Relaxed point defects in CuSeSr2O3Sc (P4/nmm)

Each is one defect in a periodic cell, named by the atoms that it adds and removes. Nearby atoms may have rearranged, and its site needn't be the most stable one. Unless it was free, the lattice is the bulk crystal's, which may come from another functional.

Sc in place of one O atom (Cu16O47Sc17Se16Sr32, charge -3, atomic moments summing to 1.4 μB), loosely relaxed in r2SCAN:
128
Lattice="8.1406 8.1406 0 -8.1406 8.1406 0 0 0 15.7146" pbc="T T T"
Cu 0.966 3.796 0.015
Cu 2.911 8.997 0.007
Cu -5.305 10.436 -0.001
Cu -3.516 8.717 0.095
Se -7.136 9.116 1.229
Se 0.895 13.055 1.343
Se -2.903 13.332 1.438
Se -2.98 4.904 1.469
Se 0.921 9.112 1.459
Se 5.027 9.113 1.467
Se 0.651 5.245 2.05
Sr -5.11 6.63 2.358
Se -3.656 9.075 2.474
Sr 3.103 3.592 2.613
Sr 3.001 7.138 2.891
Sr -1.219 7.293 2.914
Sr 3.007 11.127 2.891
Sr -1.102 11.153 2.918
Sr -1.02 2.935 2.99
Sr 7.155 7.199 2.951
Sc -5.939 9.102 3.679
O -5.072 5.13 4.292
O 1.309 2.764 4.444
O 5.061 7.147 4.432
O -6.908 7.355 4.408
O 2.983 9.106 4.416
O 3.068 5.171 4.483
O 7.04 9.144 4.538
O -0.997 9.223 4.451
O 4.973 11.137 4.47
O 1.011 11.258 4.523
O -0.967 13.406 4.622
O 0.904 7.097 4.699
Sc -3.058 5.023 4.85
Sc 0.987 5.047 4.847
Sc 5.11 5.152 4.846
Sc 4.986 9.137 4.79
Sc 0.991 9.166 4.79
O -2.992 11.257 4.772
Sc 1.06 13.292 4.795
O -1.023 4.758 4.898
O -2.867 7.062 4.951
Sc -2.967 9.17 5.06
Sc 0.658 1.038 5.505
Sr 3.155 3.309 6.521
Sr -4.973 6.826 6.532
Sr 2.974 7.117 6.51
Sr -0.874 11.148 6.525
Sr 2.978 11.154 6.547
Sr -0.907 7.198 6.567
Sr -1.449 3.036 6.694
Sr 6.791 7.125 6.662
O -3.365 4.813 6.823
O 1.304 5.067 6.83
O 4.968 5.313 6.836
O 4.96 9.132 6.787
O 1.016 9.255 6.783
O 1.282 13.231 6.752
O -2.44 9.222 6.968
O -0.004 1.052 7.274
O -5.052 10.854 8.8
O -1.016 6.816 8.939
O -4.973 7.062 8.926
O 3.046 7.494 8.863
O -0.687 11.399 8.895
O -0.955 14.902 8.939
O -1.232 3.387 8.986
O 3.096 11.07 8.97
Sr 0.914 5.02 9.206
Sr -3.082 9.129 9.235
Sr 1.134 9.233 9.22
Sr 4.99 9.198 9.24
Sr -2.869 13.196 9.243
Sr 1.038 13.234 9.192
Sr -3.039 5.085 9.259
Sr -6.951 9.128 9.288
O 3.122 5.088 10.808
Sc 3.089 7.124 10.794
Sc -5.009 11.17 10.789
Sc -1.013 3.06 10.913
Sc -5.007 7.089 10.914
Sc -0.961 7.066 10.907
O -2.935 11.197 10.869
Sc -0.902 11.191 10.868
Sc -0.947 15.237 10.878
O 1.043 3.013 10.983
Sc 3.105 11.177 10.966
O -0.977 1 11.076
O 5.141 7.102 11.106
O -0.933 9.127 11.074
O -7.047 7.125 11.214
O 1.081 7.085 11.167
O -5.007 9.096 11.154
O -3.021 3.026 11.314
O -5.021 5.065 11.253
O -2.986 7.078 11.266
O 3.119 9.137 11.279
O 1.107 11.155 11.259
O -0.917 13.218 11.263
O -0.967 5.061 11.366
Sr 1.105 5.039 12.717
Sr -2.958 13.237 12.669
Sr -2.938 9.116 12.784
Sr 1.073 9.075 12.772
Sr 5.147 9.121 12.753
Sr -7.017 9.157 12.782
Sr 1.115 13.234 12.783
Sr -2.971 5.092 12.866
Se -4.887 11.208 13.466
Se -0.891 11.263 14.017
Se -0.98 15.276 14.11
Se 3.194 7.066 14.199
Se 3.092 11.055 14.218
Se -0.937 2.998 14.262
Se -0.837 7.119 14.285
Se -4.966 7.085 14.517
Cu 3.17 4.719 15.416
Cu 1.199 6.263 15.5
Cu -1.083 13.201 15.521
Cu 5.181 7.139 15.625
Cu -1.177 9.254 15.638
Cu 0.999 10.974 15.606
Cu -2.923 11.057 15.633
Cu 5.147 11.076 15.629
Cu 3.156 12.998 15.602
Cu 0.939 15.117 15.615
Cu -1.09 5.155 15.689
Cu 6.993 9.103 15.712

Sc in place of one O atom (Cu16O47Sc17Se16Sr32, charge +2, atomic moments summing to 0.5 μB), relaxed in r2SCAN:
128
Lattice="8.1406 8.1406 0 -8.1406 8.1406 0 0 0 15.7146" pbc="T T T"
Cu -0.969 5.083 0.005
Cu -1.016 9.161 -0.001
Cu -0.97 13.234 0.005
Se -3.082 9.158 1.441
Se 1.071 9.158 1.42
Se 0.997 1.017 1.52
Se -3.039 5.1 1.459
Se 1.072 5.089 1.47
Se 5.182 9.16 1.493
Se -3.04 13.218 1.458
Se 1.072 13.23 1.469
Sr -0.968 3.154 2.846
Sr -0.968 15.163 2.847
Sr -0.993 7.163 2.874
Sr 3.139 7.157 2.913
Sr -0.992 11.153 2.873
Sr 3.139 11.16 2.912
Sr -5.126 7.167 2.958
Sr -5.125 11.149 2.958
O -0.979 5.183 4.411
O -3.068 7.144 4.422
O 1.097 7.157 4.387
O -3.067 11.172 4.422
O 1.096 11.16 4.385
O -0.979 13.134 4.412
O -2.897 3.039 4.503
O 0.939 3.05 4.536
O -5.049 5.08 4.501
O 3.092 5.094 4.501
O 5.243 7.137 4.504
O -0.979 9.158 4.483
O 3.135 9.158 4.527
O 0.94 15.266 4.536
Sc -3.027 5.126 4.748
Sc 1.077 5.164 4.742
O -5.112 9.159 4.691
Sc -3.027 13.191 4.749
Sc 1.077 13.153 4.743
Sc -3.025 9.159 4.79
Sc 1.067 9.158 4.757
Sc 5.132 9.159 4.958
Sc 1.013 1.018 5.065
O -0.995 1.017 5.489
Sr -0.935 3.595 6.363
Sr -0.935 14.721 6.365
Sr -4.902 7.064 6.499
Sr -0.982 7.221 6.493
Sr 2.987 7.186 6.537
Sr -0.982 11.097 6.493
Sr 2.988 11.132 6.538
Sr -4.903 11.254 6.499
O -2.939 5.222 6.759
O 0.953 5.296 6.753
O -2.921 9.158 6.773
O 1.1 9.162 6.765
O 0.953 13.02 6.754
O -2.941 13.097 6.759
O 4.852 9.159 6.953
Sc 6.982 9.157 7.555
O -1.395 2.676 8.748
O 6.744 7.497 8.748
O -4.884 7.105 8.924
O -0.942 7.27 8.912
O -0.945 11.046 8.911
O -4.886 11.209 8.923
O 2.966 7.058 8.981
O 2.967 11.258 8.981
Sr -3.127 5.068 9.204
Sr 5.012 5.106 9.203
Sr 1.104 5.198 9.213
Sr -6.645 9.158 9.233
Sr -2.92 9.158 9.192
Sr 0.905 9.157 9.22
Sr 1.106 13.12 9.213
Sr 4.649 9.158 9.386
Sc -1.066 2.948 10.739
Sc 7.074 7.227 10.739
Sc -5.029 7.109 10.916
Sc -1.021 7.1 10.889
Sc -5.03 11.206 10.915
Sc -1.022 11.216 10.888
O 1.005 2.998 10.991
O -1.032 5.006 10.965
Sc 2.995 7.1 11.002
O -7.136 7.176 10.99
Sc 2.995 11.216 11.003
O -1.035 13.31 10.966
O 5.053 7.163 11.22
O -5.023 9.157 11.204
O -1.015 9.158 11.225
O 2.947 9.158 11.237
O 5.054 11.154 11.221
O 3.036 5.074 11.254
O -3.022 7.077 11.28
O 0.979 7.059 11.299
O 7.092 9.158 11.349
O -3.023 11.238 11.281
O 0.979 11.257 11.297
O 3.036 13.241 11.256
Sr 1.002 1.016 12.727
Sr 0.968 5.016 12.745
Sr 0.967 13.3 12.745
Sr -3.028 5.047 12.773
Sr 5.112 5.128 12.773
Sr -3.024 9.158 12.792
Sr 0.966 9.158 12.819
Sr 5.092 9.158 12.839
Se 3.034 3.042 14.213
Se -5.108 7.13 14.211
Se -1.031 7.096 14.247
Se 3.042 7.109 14.244
Se -1.027 11.222 14.246
Se 3.046 11.208 14.244
Se -1.007 3.056 14.258
Se -1.008 15.261 14.259
Cu -0.956 1.019 15.708
Cu 1.045 3.02 15.708
Cu -5.061 5.123 15.709
Cu 3.08 5.054 15.708
Cu -3.078 7.127 15.699
Cu 0.995 7.099 15.701
Cu 5.06 7.127 15.703
Cu -7.096 7.155 15.707
Cu -5.14 9.158 15.71
Cu 3.134 9.159 15.711
Cu -3.073 11.19 15.698
Cu 0.997 11.212 15.701
Cu 5.064 11.189 15.704

Sc in place of one O atom (Cu16O47Sc17Se16Sr32, charge +4, atomic moments summing to 0.4 μB), loosely relaxed in r2SCAN:
128
Lattice="8.1406 8.1406 0 -8.1406 8.1406 0 0 0 15.7146" pbc="T T T"
Cu -0.99 5.113 0.001
Cu 5.034 7.13 -0.001
Cu 3.119 9.159 -0.001
Cu 5.033 11.185 0
Se -3.092 9.157 1.442
Se 1.057 9.157 1.425
Se 0.991 1.017 1.547
Se -3.059 5.11 1.46
Se 1.046 5.099 1.463
Se 5.146 9.157 1.515
Se -3.06 13.206 1.46
Se 1.044 13.22 1.459
Sr -1.012 3.158 2.775
Sr -1.011 15.16 2.775
Sr 3.026 3.039 2.881
Sr -5.115 7.137 2.88
Sr 3.09 7.143 2.866
Sr -1.013 7.175 2.859
Sr -1.011 11.14 2.859
Sr 3.09 11.172 2.866
O -5.078 5.085 4.44
O 3.063 5.089 4.443
O -1.008 5.209 4.446
O -3.115 7.15 4.43
O 1.09 7.149 4.422
O -3.113 11.167 4.429
O 1.089 11.166 4.424
O -1.007 13.108 4.444
O -2.877 3.033 4.492
O 0.863 3.033 4.502
O 5.261 7.142 4.492
O -1.007 9.158 4.454
O 0.866 15.282 4.501
O 3.136 9.158 4.586
Sc -3.061 5.132 4.702
Sc 1.047 5.143 4.701
O -5.167 9.16 4.713
Sc -3.06 13.185 4.702
Sc 1.048 13.172 4.701
Sc -3.053 9.159 4.793
Sc 1.036 9.158 4.772
Sc 5.097 9.158 4.823
Sc 0.997 1.017 4.855
Sr -0.99 3.612 6.344
Sr -0.99 14.704 6.344
Sr -4.976 7.022 6.468
Sr 2.954 7.092 6.485
Sr -1.013 7.245 6.473
Sr -1.013 11.072 6.472
Sr 2.955 11.226 6.484
Sr -4.975 11.294 6.468
O -3.053 5.148 6.732
O 1.04 5.144 6.733
O -3.048 13.163 6.733
O 1.043 13.177 6.734
O -2.878 9.163 6.77
O 0.977 9.154 6.763
O 0.677 1.016 6.86
O 5.198 9.158 6.855
Sc 7.014 9.157 7.713
O -1.129 2.7 8.746
O 7.013 7.473 8.746
O -0.976 7.116 8.902
O -4.952 7.217 8.902
O 2.91 7.173 8.932
O -4.953 11.104 8.903
O 2.907 11.138 8.931
O -0.969 11.199 8.901
Sr -3.103 5.165 9.233
Sr 1.039 5.23 9.232
Sr -2.984 9.158 9.2
Sr 0.912 9.16 9.212
Sr 1.039 13.087 9.233
Sr -3.103 13.157 9.233
Sr -6.679 9.16 9.304
Sr 4.584 9.157 9.365
Sc -1.044 2.959 10.794
Sc 7.097 7.218 10.794
Sc -5.056 7.115 10.922
Sc -1.033 7.102 10.897
Sc -5.056 11.203 10.922
Sc -1.032 11.215 10.897
O -1.039 5.005 11.039
Sc 2.983 7.109 10.963
Sc 2.983 11.208 10.962
O -1.039 13.312 11.04
O 1.008 2.995 11.052
O -7.133 7.182 11.051
O 5.051 7.172 11.12
O 5.051 11.145 11.117
O 3.031 5.083 11.172
O -3.044 7.071 11.246
O -5.046 9.159 11.235
O -1.034 9.158 11.16
O 2.961 9.158 11.247
O -3.043 11.246 11.244
O 3.031 13.235 11.17
O 0.972 7.064 11.282
O 0.973 11.253 11.285
O 7.096 9.159 11.366
Sr 1 1.018 12.787
Sr -3.043 5.043 12.763
Sr 0.97 5.029 12.762
Sr 5.097 5.132 12.764
Sr -3.046 9.158 12.784
Sr 0.966 9.158 12.802
Sr 5.074 9.159 12.823
Sr 0.97 13.288 12.762
Se 3.026 3.052 14.229
Se -5.114 7.123 14.228
Se -1.041 7.105 14.231
Se 3.04 7.114 14.237
Se -1.04 11.206 14.23
Se 3.04 11.202 14.235
Se -1.031 3.059 14.285
Se 7.109 7.118 14.285
Cu -0.976 1.018 15.71
Cu 1.032 3.008 15.713
Cu -5.069 5.104 15.694
Cu 3.071 5.074 15.693
Cu -3.072 7.132 15.679
Cu 0.981 7.114 15.681
Cu -7.108 7.168 15.711
Cu -5.136 9.16 15.705
Cu -1.023 9.158 15.704
Cu -3.072 11.182 15.681
Cu 0.982 11.197 15.68
Cu -0.993 13.202 15.713

Sc in place of one Se atom (Cu16O48Sc17Se15Sr32, charge +1), loosely relaxed in r2SCAN:
128
Lattice="8.1406 8.1406 0 -8.1406 8.1406 0 0 0 15.7146" pbc="T T T"
Cu -5.178 5.351 0.013
Cu 1.036 6.886 0.014
Cu -0.972 9.206 -0.002
Cu -5.104 8.499 0.286
Cu 7.094 8.651 0.291
Cu -7.177 7.358 0.511
Sc 1.043 1.85 0.964
Se 4.95 9.143 1.428
Se -2.982 9.151 1.417
Se -3.133 5.099 1.511
Se 0.992 9.097 1.488
Se -2.992 13.249 1.536
Se 0.999 13.213 1.475
Se 1.009 5.168 1.81
O 1.027 2.139 2.914
Sr -1.28 3.01 2.901
Sr -1.062 7.154 2.937
Sr 3.075 7.155 2.943
Sr -4.828 11.169 2.927
Sr -5.067 7.131 2.992
Sr 7.085 7.139 2.98
Sr -0.976 11.191 2.966
Sr 2.993 11.195 2.96
O -3.005 7.104 4.483
O 5.029 7.108 4.484
O -0.993 9.125 4.522
O 3.017 9.129 4.523
O 1.008 11.218 4.475
O -1.055 1.095 4.587
O -0.977 4.873 4.554
O 3.006 4.879 4.564
O -5.093 5.125 4.569
O -7.128 7.17 4.573
O -5.055 9.233 4.597
O -2.948 11.184 4.626
O 4.975 11.184 4.61
O -1.023 13.269 4.567
Sc -7.125 9.145 4.708
O 1.015 7.104 4.802
Sc -3.06 5.077 4.873
Sc 1.013 5.165 4.858
Sc -3.013 9.146 4.887
Sc 1.013 9.197 4.893
Sc 5.04 9.151 4.877
Sc -3.049 13.224 4.881
Sc 1.011 13.242 4.863
Sr -4.995 7.127 6.535
Sr -1.134 7.144 6.544
Sr 7.025 7.126 6.536
Sr 3.171 7.159 6.545
Sr -1.026 3.02 6.583
Sr -5.09 11.157 6.58
Sr -0.926 11.229 6.556
Sr 2.962 11.218 6.555
O 1.009 1.425 6.681
O 1.016 4.682 6.76
O -3.055 5.257 6.842
O 5.084 5.274 6.846
O 5.055 8.97 6.842
O 1.014 9.443 6.847
O 1.018 13.101 6.837
O -3.014 8.955 6.851
O -0.727 7.085 8.882
O 2.816 7.086 8.893
O -5.334 7.214 8.902
O -4.887 11.16 8.946
O -1.246 11.175 8.928
O 3.293 11.156 8.926
O -0.805 15.366 8.915
O -1.205 2.983 8.952
Sr -7.12 9.115 9.149
Sr 1.026 5.13 9.156
Sr 1.035 9.091 9.226
Sr 5.09 9.211 9.249
Sr -3.047 4.98 9.255
Sr -3.056 9.232 9.25
Sr -3.039 13.143 9.256
Sr 1.011 13.356 9.254
Sc -0.988 7.114 10.844
Sc -1.015 3.023 10.914
Sc -5.086 7.136 10.888
Sc 3.042 7.117 10.862
Sc 7.135 7.137 10.908
Sc -5.075 11.168 10.91
Sc -1.02 11.188 10.894
Sc 3.07 11.182 10.894
O -3.027 7.114 11.008
O -5.071 5.083 11.122
O 5.079 7.116 11.061
O 1.024 11.185 11.125
O -1.017 13.226 11.145
O 1.026 3.032 11.16
O -1.004 5.074 11.195
O 3.056 5.076 11.201
O -1.012 9.143 11.194
O 3.061 9.142 11.214
O -1.017 1.016 11.297
O 1.026 7.132 11.286
O -5.068 9.157 11.276
O -3.051 11.183 11.337
O 5.102 11.177 11.338
O 1.025 15.252 11.288
Sr 1.027 5.105 12.649
Sr -3.023 5.073 12.741
Sr 5.081 5.081 12.75
Sr -7.111 9.1 12.814
Sr -3.02 9.144 12.778
Sr 5.076 9.144 12.797
Sr 1.025 9.168 12.757
Sr 1.028 13.223 12.767
Se -4.953 7.053 14.01
Se -1.099 15.176 14.09
Se -1.003 11.205 14.232
Se -0.968 7.134 14.253
Se 3.024 7.146 14.251
Se 3.04 11.231 14.254
Se -0.894 2.993 14.512
Se 2.948 3.005 14.523
Cu 1.025 4.219 15.438
Cu -1.284 5.161 15.642
Cu 3.321 5.181 15.642
Cu -3.033 7.081 15.632
Cu 5.105 7.083 15.632
Cu 2.928 9.224 15.706
Cu 1.007 11.157 15.709
Cu 5.027 11.214 15.704
Cu -2.963 11.258 15.705
Cu -0.988 13.317 15.711

Sc in place of one Se atom (Cu16O48Sc17Se15Sr32, charge +3), relaxed in r2SCAN:
128
Lattice="8.1406 8.1406 0 -8.1406 8.1406 0 0 0 15.7146" pbc="T T T"
Cu 1.077 2.929 0.026
Cu -5.263 9.233 0.027
Cu 1.021 11.217 0.011
Cu -0.667 1.088 0.237
Cu -7.069 7.49 0.303
Se 1.056 5.043 1.407
Se -3.059 5.079 1.388
Se 1 9.145 1.449
Se -3.112 9.201 1.425
Se -2.941 13.316 1.374
Se 5.156 9.154 1.47
Se 1.012 13.305 1.477
Sc 1.398 1.478 2.235
Sr -4.745 11.522 2.801
Sr -1.296 3.134 2.885
Sr -5 6.849 2.871
Sr -1.057 7.101 2.907
Sr 3.062 7.141 2.922
Sr -0.994 11.191 2.941
Sr 3.013 11.145 2.97
Sr -1.083 15.187 2.963
O 0.992 2.847 3.695
O -5.414 9.103 3.656
O -1.045 5.026 4.448
O -3.138 7.098 4.446
O -0.976 0.998 4.459
O 3.049 5.05 4.518
O 0.975 7.043 4.476
O 5.081 7.092 4.466
O 3.039 9.105 4.502
O 0.977 11.135 4.452
O -3.09 11.177 4.517
O -1.016 13.211 4.537
O -1.105 9.1 4.603
O 5.048 11.163 4.608
O 3.036 13.156 4.569
Sc 1 5.022 4.679
Sc -3.125 9.127 4.726
Sc 0.992 9.105 4.809
Sc 5.08 9.122 4.847
Sc -3.07 5.057 4.881
O -7.092 7.128 4.92
Sc -3.036 13.232 4.889
Sc 1.01 13.17 4.925
Sc 0.968 1 4.965
Sr -0.975 7.005 6.492
Sr 3.052 7.13 6.52
Sr -0.949 11.15 6.525
Sr -1.048 3.125 6.606
Sr 3.106 3.146 6.637
Sr -4.972 6.985 6.581
Sr 6.979 7.052 6.563
Sr 2.96 11.086 6.553
O 0.929 4.905 6.669
O -3.509 9.102 6.665
O 1.088 1.568 6.8
O -2.966 5.237 6.835
O 5.09 5.188 6.847
O 5.087 8.97 6.812
O 1.051 9.159 6.785
O 0.999 12.864 6.866
O 2.873 6.994 8.905
O -5.244 7.094 8.93
O -0.939 7.16 8.894
O -1.264 11.025 8.888
O 3.295 11.22 8.925
O -0.749 15.361 8.887
O -1.175 3.059 8.954
O 3.172 3.171 8.975
Sr 1.03 5.112 9.204
Sr 0.971 9.051 9.232
Sr -7.104 9.155 9.219
Sr -3.102 9.195 9.173
Sr 5.096 9.245 9.243
Sr -3.043 5.016 9.27
Sr -3.094 13.157 9.282
Sr 1.047 13.29 9.254
Sc -1.023 3.061 10.93
Sc -5.104 7.126 10.909
Sc -1.031 7.12 10.889
Sc 3.046 7.112 10.883
Sc -1.04 11.167 10.858
Sc 3.069 11.187 10.896
Sc -0.98 15.282 10.853
Sc 3.063 3.073 10.953
O 5.11 7.125 11.107
O 1.015 11.185 11.083
O -1.005 13.229 11.132
O -1.005 1.024 11.243
O 1.018 3.071 11.194
O -1.03 5.093 11.247
O -3.069 7.121 11.194
O 1.008 7.12 11.238
O -1.024 9.147 11.24
O 3.066 9.149 11.18
O -5.089 9.167 11.205
O -3.045 3.055 11.342
O 3.069 5.1 11.307
O -7.118 7.127 11.332
O -3.05 11.208 11.321
O 3.048 13.229 11.254
Sr 1.02 9.16 12.734
Sr 1.015 1.021 12.783
Sr -3.062 5.1 12.8
Sr 1.013 5.106 12.776
Sr 5.111 9.143 12.768
Sr -3.05 9.153 12.762
Sr 1.01 13.233 12.763
Sr -3.005 13.268 12.767
Se -0.994 7.155 14.23
Se 3.053 7.168 14.206
Se -0.958 11.189 14.201
Se 3.022 11.174 14.233
Se 3.091 3.097 14.312
Se -0.995 3.04 14.384
Se -5.124 7.149 14.406
Se -0.952 15.323 14.393
Cu 5.045 7.226 15.634
Cu -2.912 11.23 15.633
Cu -0.903 13.177 15.633
Cu -0.986 5.194 15.704
Cu 3.115 5.235 15.704
Cu 1.048 7.104 15.711
Cu -2.969 7.183 15.675
Cu -1.063 9.181 15.706
Cu 3.091 9.158 15.709
Cu 4.986 11.132 15.692
Cu 2.993 13.123 15.711

Sc in place of one Se atom (Cu16O48Sc17Se15Sr32, charge -1, atomic moments summing to 1.3 μB), relaxed in r2SCAN:
128
Lattice="8.1406 8.1406 0 -8.1406 8.1406 0 0 0 15.7146" pbc="T T T"
Cu 1.021 7.086 0.003
Cu -0.941 9.182 0.002
Cu 2.959 9.182 0.003
Cu 1.019 11.178 0.002
Cu -0.834 1.134 0.412
Cu -5.283 9.217 0.351
Cu -7.134 7.605 0.487
Se -3.101 5.104 1.394
Se 1.017 5.059 1.43
Se -2.931 9.174 1.444
Se -3.003 13.249 1.393
Se 1.02 13.259 1.439
Se 1.008 9.131 1.513
Se 4.942 9.175 1.452
Sc 1.038 1.529 2.145
Sr -1.333 3.137 2.914
Sr -5.04 7.08 2.905
Sr -1.029 7.089 2.903
Sr 3.059 7.092 2.904
Sr 7.071 7.098 2.914
Sr -0.961 11.211 2.942
Sr 2.993 11.208 2.945
Sr -4.776 11.292 2.904
O 1.013 2.889 3.871
O -5.101 9.166 4.419
O -1.016 1.024 4.491
O -1.041 5.004 4.518
O 3.075 5.003 4.516
O 1.015 7.02 4.527
O -3.031 7.096 4.459
O 5.06 7.098 4.46
O -1.015 9.096 4.525
O 3.039 9.097 4.519
O 1.013 11.152 4.465
O -2.962 11.185 4.599
O 4.991 11.183 4.612
O -0.988 13.258 4.553
O 3.022 13.253 4.555
Sc 1.018 4.97 4.682
Sc -3.048 9.125 4.816
Sc 1.014 9.101 4.787
Sc 5.068 9.125 4.833
Sc -3.091 5.087 4.883
Sc -3.015 13.231 4.879
Sc -7.122 9.112 4.968
Sc 1.017 13.196 4.993
O 1.02 15.248 5.227
Sr -1.019 7.068 6.479
Sr 3.056 7.076 6.485
Sr -0.924 11.076 6.53
Sr 2.953 11.071 6.534
Sr -1.001 3.089 6.567
Sr 3.05 3.087 6.569
Sr -4.929 7.113 6.555
Sr 6.96 7.112 6.554
O 1.02 4.842 6.681
O -3.01 5.267 6.843
O 5.046 5.26 6.841
O -3.095 9 6.794
O 5.085 8.981 6.808
O 1.014 9.19 6.775
O 1.03 1.582 6.851
O 1.018 12.733 6.908
O -1.221 3.078 8.935
O -0.762 7.082 8.864
O 2.802 7.08 8.87
O -5.342 7.17 8.905
O -1.257 11.121 8.894
O 3.293 11.121 8.897
O -4.886 11.231 8.938
O -0.763 15.315 8.903
Sr -3.051 4.988 9.246
Sr 1.021 5.106 9.163
Sr 1.016 9.042 9.193
Sr -7.12 9.138 9.223
Sr -3.073 9.238 9.224
Sr 5.105 9.236 9.228
Sr -3.057 13.134 9.247
Sr 1.022 13.32 9.227
Sc -1 7.114 10.839
Sc 3.039 7.113 10.845
Sc -1.026 3.057 10.928
Sc -5.104 7.134 10.893
Sc -5.076 11.202 10.931
Sc -1.018 11.176 10.862
Sc 3.057 11.175 10.866
Sc -0.996 15.278 10.889
O -3.046 7.121 11.028
O 5.088 7.122 11.038
O 1.019 3.066 11.119
O 1.019 11.177 11.093
O -1.004 13.224 11.125
O 3.045 13.221 11.127
O -1.02 1.024 11.201
O -1.022 5.099 11.181
O 3.063 5.1 11.191
O -1.015 9.143 11.182
O 3.056 9.142 11.182
O -5.079 9.166 11.192
O -7.121 7.131 11.315
O 1.019 7.124 11.264
O -3.036 11.198 11.276
O 5.076 11.195 11.277
Sr -3.062 5.108 12.753
Sr 1.02 5.106 12.762
Sr 5.11 5.114 12.757
Sr -3.042 9.15 12.766
Sr 5.085 9.149 12.771
Sr 1.02 9.151 12.75
Sr 1.02 13.239 12.769
Sr -7.119 9.147 12.851
Se -1.043 3.097 14.148
Se 3.088 3.098 14.144
Se -5.053 7.13 14.154
Se -1.009 7.137 14.236
Se 3.058 7.136 14.238
Se 7.111 7.14 14.181
Se -0.989 11.203 14.218
Se 3.029 11.198 14.219
Cu 1.026 2.899 15.642
Cu -3.015 3.016 15.62
Cu -5.153 5.159 15.64
Cu -3.124 7.194 15.638
Cu 5.163 7.197 15.645
Cu -3.081 11.158 15.617
Cu -0.949 13.298 15.648
Cu -1.019 5.081 15.679
Cu 3.052 5.081 15.681

Sc in place of one Se atom (Cu16O48Sc17Se15Sr32, charge -3), relaxed in r2SCAN:
128
Lattice="8.1406 8.1406 0 -8.1406 8.1406 0 0 0 15.7146" pbc="T T T"
Cu -0.954 9.078 -0.001
Cu 2.992 9.092 0
Cu -2.776 11.347 0.009
Cu -5.064 5.343 0.083
Cu -1.037 13.499 0.086
Cu 1.019 15.186 0.513
Cu -1.157 2.144 0.597
Cu -4.962 10.242 0.608
Cu 1.019 3.42 0.788
Se -2.981 5.153 1.425
Se 5.028 5.155 1.425
Se -2.986 9.18 1.447
Se 5.026 9.184 1.437
Se 1.019 12.957 1.378
Se 1.016 9.091 1.544
Se 1.016 5.296 2.277
Sr -5.131 7.269 2.862
Sr 7.166 7.272 2.864
Sr -1.021 11.221 2.924
Sr 3.058 11.219 2.923
Sr -1.054 7.204 3.017
Sr 3.087 7.205 3.014
Sr -0.976 3.215 3.184
Sr 3.01 3.214 3.181
O -5.111 5.176 4.377
O -7.124 7.206 4.352
O -0.994 13.318 4.382
O -3.09 3.114 4.478
O -3.017 11.256 4.475
O -1.001 1.104 4.561
O -3.086 7.187 4.623
O 5.119 7.188 4.618
O -5.106 9.245 4.559
O -1.028 9.226 4.558
O 3.062 9.224 4.555
O 1.017 11.264 4.556
O 1.017 7.234 4.652
Sc 1.019 13.297 4.726
O -1.073 5.176 4.839
O 3.107 5.174 4.838
Sc 1.018 9.232 4.832
Sc -3.125 5.143 4.872
Sc -3.059 9.218 4.868
Sc 5.093 9.218 4.871
Sc -2.981 13.285 4.871
Sc 1.017 1.036 4.965
O 1.017 3.105 4.968
Sc 1.017 5.193 5.004
Sr -1.206 3.133 6.523
Sr -5.164 7.053 6.504
Sr -0.909 7.22 6.531
Sr 2.943 7.219 6.532
Sr -1.005 11.2 6.527
Sr 3.039 11.203 6.528
Sr -4.902 11.275 6.523
Sr -0.94 15.195 6.504
O 1.02 13.393 6.732
O -3.296 4.902 6.823
O 1.024 9.19 6.828
O -3.027 9.4 6.839
O 5.056 9.4 6.84
O -2.806 13.045 6.823
O -7.122 8.73 6.869
O 1.017 5.546 6.966
O -0.848 3.123 8.84
O 2.874 3.118 8.84
O -4.834 6.938 8.853
O 6.875 6.931 8.853
O -1.253 7.115 8.899
O 3.287 7.118 8.899
O -0.727 11.163 8.914
O 2.765 11.164 8.915
Sr 1.017 1.148 9.141
Sr 1.017 4.973 9.243
Sr -3.052 5.094 9.198
Sr 5.085 5.096 9.199
Sr -3.036 9.025 9.219
Sr 5.072 9.025 9.22
Sr 1.017 9.226 9.232
Sr 1.017 13.116 9.163
Sc -1.053 3.004 10.841
Sc -5.059 7.025 10.809
Sc -5.054 11.145 10.84
Sc -1.046 15.165 10.809
Sc -1.018 7.056 10.863
Sc 3.054 7.056 10.863
O -5.106 9.071 10.911
O 7.142 9.071 10.91
Sc -0.984 11.137 10.886
Sc 3.019 11.139 10.887
O -3.02 11.093 10.966
O 5.054 11.092 10.971
O 1.018 15.138 10.979
O 1.017 2.989 11.083
O 1.018 7.024 11.09
O -1.058 5.033 11.154
O 3.095 5.033 11.155
O -0.979 9.088 11.179
O 3.015 9.089 11.176
O -1.037 13.156 11.211
O 3.073 13.157 11.21
O -3.048 7.068 11.255
O 5.084 7.069 11.255
O 1.017 11.134 11.349
Sr -7.122 9.032 12.381
Sr 1.019 4.925 12.756
Sr -3.054 5.052 12.772
Sr -2.977 9.033 12.757
Sr 1.018 9.03 12.789
Sr 5.012 9.039 12.755
Sr -3.052 13.192 12.774
Sr 1.017 13.2 12.787
Se -1.071 2.79 13.772
Se -5.037 10.925 13.771
Se -5.145 7.165 14.171
Se -0.999 11.126 14.173
Se 3.028 11.135 14.167
Se -0.96 15.307 14.16
Se -0.96 7.008 14.309
Se 3.007 7.024 14.305
Sc 1.006 1.269 15.366
Cu 1.058 5.807 15.544
Cu -1.003 4.511 15.597
Cu 3.075 4.461 15.616
Cu -3.074 7.187 15.612
Cu 5.114 7.189 15.611
Cu 1.016 10.907 15.637
Cu 4.806 11.36 15.712
